Relaxed structures from a DFT study of the (11-23) twin boundary in WC-type WC

They can include metastable forms and reference structures, such as a clean host or a free molecule. Learned potentials proposed many of the starting structures, and made any amorphous part.

One form of the boundary (30 C and 30 W atoms), relaxed in r2SCAN:
60
Lattice="5.0449 0 0 -2.5224 5.2086 0 0 0 24.4636" pbc="T T T"
C -0.032 1.768 0.22
W -1.714 4.981 0.625
C 2.495 2.998 1.016
W 3.33 0.988 1.42
C -0.029 4.217 1.804
W 0.806 2.207 2.213
C -0.02 0.244 2.603
W 3.341 3.452 3.014
C 2.492 1.459 3.399
W 0.816 4.639 3.784
C -0.058 2.665 4.099
W 0.836 0.757 4.656
C 2.567 3.946 4.885
W 3.352 1.956 5.409
C -0.048 5.14 5.629
W 1.694 4.735 6.577
C -0.024 1.56 6.74
W -0.72 3.653 7.317
C 2.572 0.408 7.872
W 1.679 2.329 8.053
C 2.591 4.299 8.489
W 4.239 1.13 8.884
C 0.03 3.12 9.264
W -0.805 5.12 9.711
C 2.558 1.901 10.073
W 1.718 3.886 10.468
C 0.021 0.682 10.867
W -0.81 2.67 11.271
C 0.033 4.662 11.665
W 1.712 1.455 12.066
C 2.554 3.441 12.451
W 4.237 0.228 12.857
C 0.028 2.21 13.248
W -0.807 4.22 13.652
C 2.551 0.992 14.036
W 1.716 3.002 14.444
C 2.542 4.964 14.835
W -0.818 1.757 15.246
C 0.03 3.75 15.63
W 1.706 0.57 16.016
C 2.58 2.544 16.33
W 1.687 4.451 16.887
C -0.045 1.262 17.117
W -0.83 3.253 17.641
C 2.57 0.069 17.86
W 0.829 0.474 18.809
C 2.547 3.649 18.972
W 3.243 1.556 19.549
C -0.05 4.8 20.104
W 0.843 2.879 20.285
C -0.068 0.909 20.72
W -1.716 4.079 21.116
C 2.492 2.088 21.496
W 3.327 0.089 21.943
C -0.035 3.307 22.305
W 0.804 1.322 22.7
C 2.501 4.527 23.099
W 3.333 2.539 23.503
C 2.489 0.546 23.897
W 0.81 3.754 24.297

One form of the boundary (30 C and 30 W atoms), relaxed in r2SCAN:
60
Lattice="5.0449 0 0 -2.5224 5.2086 0 0 0 24.3108" pbc="T T T"
W 2.02 3.996 0.233
C 1.183 1.998 0.635
W 2.021 0.007 1.019
C -1.343 3.217 1.429
W -0.507 1.228 1.818
C 1.175 4.444 2.234
W 2.017 2.462 2.603
C 1.179 0.439 3.001
W -0.506 3.677 3.416
C 3.66 1.653 3.771
W 2.048 4.91 4.216
C 1.208 2.982 4.646
W 1.938 0.949 4.92
C -1.255 4.131 5.5
W -0.542 2.045 5.673
C 1.374 2.766 6.189
W 0.422 4.628 6.841
C 3.802 1.396 7.416
W 2.985 3.435 7.555
C 1.354 0.129 8.129
W 0.514 2.109 8.413
C 1.348 4.107 8.806
W 3.011 0.906 9.228
C -1.174 2.898 9.618
W -2.016 4.871 10.008
C 1.329 1.674 10.406
W 0.507 3.649 10.795
C 3.867 0.452 11.207
W 3.028 2.437 11.596
C -1.177 4.433 11.997
W 0.502 1.213 12.389
C 1.339 3.21 12.79
W 0.501 5.202 13.175
C 3.866 1.992 13.584
W 3.029 3.98 13.973
C 1.347 0.765 14.389
W 0.505 2.746 14.758
C 1.343 4.77 15.156
W 3.028 1.532 15.572
C -1.138 3.555 15.926
W 0.474 0.298 16.371
C 1.314 2.227 16.801
W 0.584 4.259 17.075
C 3.777 1.078 17.656
W 3.065 3.163 17.828
C 1.148 2.443 18.345
W 2.1 0.58 18.997
C -1.28 3.813 19.572
W -0.463 1.774 19.711
C 1.168 5.079 20.285
W 2.009 3.1 20.568
C 1.174 1.101 20.961
W -0.488 4.303 21.383
C 3.696 2.31 21.773
W 4.539 0.338 22.164
C 1.193 3.534 22.562
W 2.015 1.56 22.951
C -1.344 4.757 23.362
W -0.506 2.771 23.751
C 3.7 0.776 24.153

One form of the boundary (32 C and 32 W atoms), relaxed in r2SCAN:
64
Lattice="5.0449 0 0 -2.5224 5.2086 0 0 0 26.0607" pbc="T T T"
W 0.797 3.243 0.247
C -0.038 1.25 0.643
W -1.722 4.467 1.039
C 2.479 2.473 1.432
W 3.323 0.476 1.83
C -0.031 3.697 2.226
W 0.796 1.691 2.627
C 2.482 4.917 3.035
W 3.316 2.929 3.403
C 2.466 0.916 3.793
W 0.807 4.149 4.222
C -0.041 2.131 4.602
W 0.814 0.128 5.055
C 2.46 3.407 5.347
W 3.291 1.439 5.694
C 0.064 4.606 6.351
W 0.825 2.564 6.54
W 4.214 0.108 7.75
C 2.621 1.797 7.695
C 0.019 2.085 8.309
W -0.836 4.036 8.421
C 2.599 0.854 8.872
W 1.743 2.868 9.339
C 2.589 4.827 9.688
W -0.779 1.642 10.132
C 0.036 3.659 10.49
W 1.722 0.416 10.88
C 2.569 2.413 11.305
W 1.724 4.406 11.687
C 0.056 1.189 12.085
W -0.798 3.193 12.489
C 0.039 5.175 12.866
W 1.725 1.965 13.277
C 2.56 3.959 13.673
W 4.245 0.742 14.069
C 0.043 2.735 14.463
W -0.8 4.733 14.86
C 2.554 1.512 15.257
W 1.727 3.518 15.658
C 0.04 0.292 16.065
W -0.794 2.28 16.434
C 0.056 4.292 16.823
W 1.716 1.059 17.253
C 2.563 3.078 17.633
W 1.708 5.08 18.085
C 0.062 1.802 18.378
W -0.768 3.769 18.725
C 2.459 0.602 19.381
W 1.698 2.644 19.57
C -0.098 3.411 20.726
W -1.692 5.101 20.78
C 2.503 3.124 21.34
W 3.358 1.172 21.451
C -0.077 4.354 21.902
W 0.78 2.34 22.369
C -0.066 0.382 22.719
W 3.301 3.566 23.163
C 2.486 1.549 23.521
W 0.8 4.792 23.91
C -0.046 2.796 24.335
W 0.798 0.803 24.717
C 2.466 4.019 25.115
W 3.321 2.015 25.52
C 2.484 0.033 25.897

One form of the boundary (60 C and 60 W atoms), relaxed in r2SCAN:
120
Lattice="7.5673 5.2086 0 -2.5224 5.2086 0 0 0 24.6203" pbc="T T T"
C 1.287 2.113 0.373
C 3.816 7.32 0.371
W -0.39 5.332 0.766
W 4.659 5.323 0.772
C -1.223 3.345 1.158
C 3.828 3.334 1.17
W -0.395 1.335 1.568
W 2.134 6.536 1.57
C 1.302 4.554 1.968
C 6.334 4.558 1.97
W 2.13 2.558 2.35
W 4.646 7.779 2.336
C -1.238 5.773 2.769
C 3.817 5.768 2.765
W -0.381 3.803 3.135
W 4.646 3.783 3.148
C 1.274 6.962 3.527
C 6.323 7.007 3.532
W 2.168 4.968 3.99
W 7.192 4.998 4.013
C 1.296 3.032 4.239
C 3.772 8.243 4.177
W -0.388 6.229 4.724
W 4.595 6.333 4.73
C -1.12 4.292 5.174
C 3.838 4.257 5.264
W -0.266 2.341 5.443
W 2.091 7.388 5.451
C 6.351 5.814 5.852
C 3.805 7.592 6.529
W 5.399 4.402 6.813
W 0.344 4.605 6.791
C 0.955 6.642 7.062
C 6.392 6.497 7.182
W 2.834 3.383 7.465
W 5.438 8.444 7.487
C -1.292 5.219 8.012
C 3.803 5.195 8.039
W 0.437 2.01 8.324
W 2.896 7.152 8.34
C 1.226 4.046 8.726
C 3.757 9.157 8.746
W 0.366 6.037 9.111
W 5.459 5.974 9.11
C -1.286 2.758 9.485
C 3.724 2.799 9.494
W -2.121 4.757 9.907
W 2.91 4.769 9.919
C 1.223 1.553 10.31
C 3.758 6.757 10.314
W 0.394 3.553 10.698
W 2.908 8.734 10.703
C 6.273 5.535 11.093
C 1.217 5.554 11.104
W 2.908 2.332 11.501
W 5.44 7.525 11.49
C -1.292 4.316 11.89
C 3.75 4.32 11.896
W 0.387 1.096 12.285
W 2.91 6.31 12.291
C 1.229 3.097 12.681
C 3.758 8.304 12.684
W 0.386 5.094 13.082
W 5.435 5.086 13.076
C 1.217 7.083 13.48
C 6.268 7.072 13.469
W 2.911 3.881 13.88
W 5.44 9.082 13.878
C -1.289 5.859 14.28
C 3.743 5.864 14.278
W 0.398 2.638 14.646
W 2.915 7.859 14.66
C 1.227 4.649 15.075
C 6.282 4.644 15.08
W 5.425 6.614 15.446
W 0.399 6.634 15.458
C -1.279 3.41 15.842
C 3.771 3.455 15.837
W -2.147 5.419 16.323
W 2.877 5.449 16.3
C 1.273 2.174 16.487
C 3.749 7.385 16.549
W 0.45 4.084 17.04
W 5.433 4.188 17.034
C 6.165 6.125 17.484
C 1.207 6.16 17.574
W 2.954 3.029 17.761
W 5.31 8.077 17.753
C -1.306 4.603 18.162
C 1.239 2.825 18.84
W 4.701 5.812 19.101
W -0.354 6.016 19.123
C 4.09 3.775 19.373
C -1.347 3.92 19.492
W -0.394 1.973 19.797
W 2.211 7.034 19.775
C 1.242 5.222 20.349
C 6.337 5.198 20.322
W 2.149 3.265 20.65
W 4.608 8.407 20.634
C 3.819 6.371 21.036
C 1.288 1.261 21.056
W -0.414 4.443 21.42
W 4.679 4.38 21.421
C 1.321 7.619 21.804
C 6.331 7.659 21.795
W 2.135 5.649 22.229
W 7.166 5.66 22.217
C 1.287 3.66 22.624
C 3.822 8.864 22.62
W 2.137 1.683 23.013
W 4.651 6.864 23.008
C -1.228 4.882 23.403
C 3.828 4.864 23.414
W -0.395 2.893 23.8
W 2.137 8.085 23.811
C 1.295 6.097 24.207
C 6.337 6.101 24.201
W 2.135 4.107 24.602
W 4.658 9.321 24.595

The cleaved cell (30 C and 30 W atoms, net moment 0.6 μB), relaxed in r2SCAN with forces of up to 0.13 eV/Å left:
60
Lattice="5.0449 0 0 -2.5224 5.2086 0 0 0 37.3109" pbc="T T F"
C 1.451 3.128 6.918
W 0.472 4.724 7.437
C 3.858 1.36 7.805
W 3.018 3.269 8.092
C 1.349 0.075 8.577
W 0.506 2.103 8.827
C 1.316 4.123 9.293
W 3.013 0.916 9.739
C -1.177 2.877 10.118
W -2.025 4.868 10.479
C 1.321 1.668 10.874
W 0.497 3.648 11.277
C 3.861 0.446 11.697
W 3.024 2.44 12.085
C -1.177 4.431 12.477
W 0.5 1.216 12.866
C 1.336 3.211 13.271
W 0.499 5.203 13.658
C 3.864 1.994 14.067
W 3.027 3.985 14.457
C 1.345 0.765 14.87
W 0.503 2.748 15.241
C 1.341 4.77 15.638
W 3.026 1.533 16.054
C -1.14 3.556 16.407
W 0.471 0.3 16.855
C 1.312 2.226 17.283
W 0.584 4.26 17.558
C 3.776 1.08 18.135
W 3.063 3.166 18.309
C 1.146 2.449 18.827
W 2.097 0.582 19.474
C -1.279 3.812 20.051
W -0.463 1.772 20.19
C 1.167 5.077 20.761
W 2.008 3.098 21.047
C 1.174 1.1 21.44
W -0.488 4.301 21.862
C 3.697 2.306 22.25
W 4.539 0.334 22.641
C 1.193 3.529 23.04
W 2.017 1.557 23.429
C -1.343 4.753 23.837
W -0.506 2.766 24.23
C 3.705 0.77 24.628
W 2.023 3.99 25.021
C 1.176 1.992 25.424
W 2.024 0.009 25.806
C -1.342 3.221 26.2
W -0.5 1.211 26.616
C 1.192 4.439 27.021
W 2.012 2.441 27.401
C 1.178 0.444 27.826
W -0.499 3.677 28.149
C 3.707 1.669 28.619
W 2.027 4.857 29.043
C 1.127 2.865 29.311
W 1.961 0.909 29.775
C -1.234 4.192 30.15
W -0.52 2.256 30.393

The cleaved cell (30 C and 30 W atoms, net moment 0.5 μB), relaxed in r2SCAN with forces of up to 0.11 eV/Å left:
60
Lattice="5.0449 0 0 -2.5224 5.2086 0 0 0 37.3109" pbc="T T F"
W 0.536 4.707 7.016
C 3.774 1.434 7.26
W 3.102 3.36 7.636
C 1.412 0.109 8.101
W 0.512 2.101 8.368
C 1.356 4.122 8.795
W 3.038 0.919 9.26
C -1.161 2.895 9.586
W -1.996 4.892 10.009
C 1.346 1.68 10.393
W 0.517 3.658 10.792
C 3.881 0.464 11.214
W 3.037 2.456 11.601
C -1.158 4.443 11.992
W 0.516 1.228 12.389
C 1.352 3.22 12.786
W 3.039 0.006 13.176
C 3.878 2.003 13.583
W 3.042 3.996 13.974
C 1.359 0.776 14.386
W 0.516 2.758 14.76
C 1.353 4.779 15.154
W 3.038 1.543 15.572
C -1.13 3.564 15.925
W 0.483 0.308 16.372
C 1.322 2.234 16.799
W 0.594 4.268 17.076
C 3.782 1.086 17.655
W 3.069 3.173 17.826
C 1.15 2.45 18.344
W 2.1 0.585 18.993
C -1.28 3.815 19.573
W -0.463 1.778 19.709
C 1.166 5.081 20.282
W 2.006 3.102 20.566
C 1.171 1.102 20.961
W -0.492 4.305 21.382
C 3.692 2.31 21.772
W 4.535 0.338 22.161
C 1.188 3.533 22.562
W 2.011 1.561 22.949
C -1.351 4.756 23.36
W -0.512 2.771 23.749
C 3.697 0.773 24.15
W 2.014 3.993 24.542
C 1.172 1.991 24.949
W 2.016 0.008 25.324
C -1.352 3.216 25.729
W -0.51 1.229 26.134
C 1.181 4.434 26.546
W 2.005 2.442 26.925
C 1.174 0.448 27.302
W -0.522 3.666 27.694
C 3.69 1.675 28.12
W 2.025 4.908 28.528
C 1.158 2.956 28.919
W 2.006 0.866 29.248
C -1.335 4.204 29.641
W -0.703 2.336 30.006
C 1.291 2.442 30.295
